Relaxed crystal structures

PtSnSe (Pca21), relaxed in PBE:
{"group": "Pca2_1", "cell": {"a": 6.368, "b": 6.378, "c": 6.346}, "sites": [["Pt", "4a", -0.0026, 0.2563, 0], ["Sn", "4a", 0.622, 0.8728, 0.6207], ["Se", "4a", 0.3775, 0.6283, 0.3774]]}

Pt4Se3Br2 (I-4m2), relaxed in r2SCAN:
{"group": "I-4m2", "cell": {"a": 3.652, "c": 32.037}, "sites": [["Pt", "4f", 0, 0.5, 0.0506], ["Pt", "4f", 0, 0.5, 0.851], ["Se", "2a", 0, 0, 0], ["Se", "4e", 0, 0, 0.1008], ["Br", "4e", 0, 0, 0.2024]]}

Pt3SeSBr2 (Imm2), relaxed in r2SCAN:
{"group": "Imm2", "cell": {"a": 3.645, "b": 3.542, "c": 25.367}, "sites": [["Pt", "2b", 0, 0.5, 0.5], ["Pt", "2b", 0, 0.5, 0.1257], ["Pt", "2b", 0, 0.5, 0.8842], ["Se", "2a", 0, 0, 0.0635], ["S", "2a", 0, 0, 0.9412], ["Br", "2a", 0, 0, 0.195], ["Br", "2a", 0, 0, 0.8153]]}

Pt4Se2SCl2 (I-4m2), relaxed in r2SCAN:
{"group": "I-4m2", "cell": {"a": 3.564, "c": 30.961}, "sites": [["Pt", "4f", 0, 0.5, 0.0491], ["Pt", "4f", 0, 0.5, 0.8479], ["S", "2a", 0, 0, 0], ["Se", "4e", 0, 0, 0.1018], ["Cl", "4e", 0, 0, 0.2038]]}

Pt3Se2I2 (R3m), relaxed in PBE:
{"group": "R3m", "cell": {"a": 6.849, "c": 22.866}, "sites": [["Pt", "9b", 0.1615, 0.8385, 0], ["Se", "3a", 0, 0, 0.0653], ["Se", "3a", 0, 0, 0.9347], ["I", "3a", 0, 0, 0.2565], ["I", "3a", 0, 0, 0.4102]]}

Cs2Pt3Se4 (Fmmm), relaxed in PBE:
{"group": "Fmmm", "cell": {"a": 6.768, "b": 11.533, "c": 14.497}, "sites": [["Pt", "4b", 0, 0, 0.5], ["Pt", "8e", 0.25, 0.25, 0], ["Se", "16m", 0, 0.3323, 0.108], ["Cs", "8i", 0, 0, 0.1453]]}

Cs2Pt3Te2Se2 (Fmm2), relaxed in PBE:
{"group": "Fmm2", "cell": {"a": 6.952, "b": 14.767, "c": 11.923}, "sites": [["Pt", "4a", 0, 0, 0.496], ["Pt", "8d", 0.2408, 0, 0.2551], ["Se", "8c", 0, 0.1081, 0.3349], ["Te", "8c", 0, 0.1115, 0.6693], ["Cs", "8c", 0, 0.1402, 0.0009]]}

Cs2Pt3Te2Se2 (R3m), relaxed in PBE:
{"group": "R3m", "cell": {"a": 6.907, "c": 23.208}, "sites": [["Pt", "9b", 0.4998, 0.5002, 0], ["Se", "3a", 0, 0, 0.2666], ["Se", "3a", 0, 0, 0.5998], ["Te", "3a", 0, 0, 0.4071], ["Te", "3a", 0, 0, 0.7396], ["Cs", "3a", 0, 0, 0.0976], ["Cs", "3a", 0, 0, 0.9172]]}

Pt2SeCl2 (I-4m2), relaxed in r2SCAN:
{"group": "I-4m2", "cell": {"a": 3.541, "c": 18.44}, "sites": [["Pt", "4f", 0, 0.5, 0.0848], ["Se", "2a", 0, 0, 0], ["Cl", "4e", 0, 0, 0.1723]]}
